Relaxed structures from a DFT study of the gas-phase addition WO2Cl2 + CH4 → W(CH3O)(OH)Cl2

They can include metastable forms and fragments. Learned potentials proposed many of the starting structures.

A free molecule (1 C, 2 Cl, 4 H, 2 O and 1 W atoms, triplet), relaxed in ωB97X-D3(BJ):
10
pbc="F F F"
W 1.072 -0.556 0.108
C -1.799 0.384 0.398
H -2.287 0.284 1.38
H -1.382 1.398 0.296
H -2.541 0.208 -0.396
O -0.77 -0.595 0.292
Cl 1.765 1.587 -0.33
Cl 2.226 -1.013 2.022
O 1.68 -1.174 -1.573
H 2.038 -0.524 -2.196

A free molecule (1 C, 2 Cl, 4 H, 2 O and 1 W atoms, singlet), relaxed in ωB97X-D3(BJ):
10
pbc="F F F"
W -0.253 0.811 0.842
C 0.673 -1.563 -0.938
H 0.161 -2.519 -0.748
H 1.752 -1.741 -1.061
H 0.267 -1.1 -1.85
O 0.475 -0.713 0.168
Cl -1.948 -0.288 1.895
Cl 1.75 1.871 1.058
O -1.213 2.381 0.666
H -1.662 2.861 -0.034
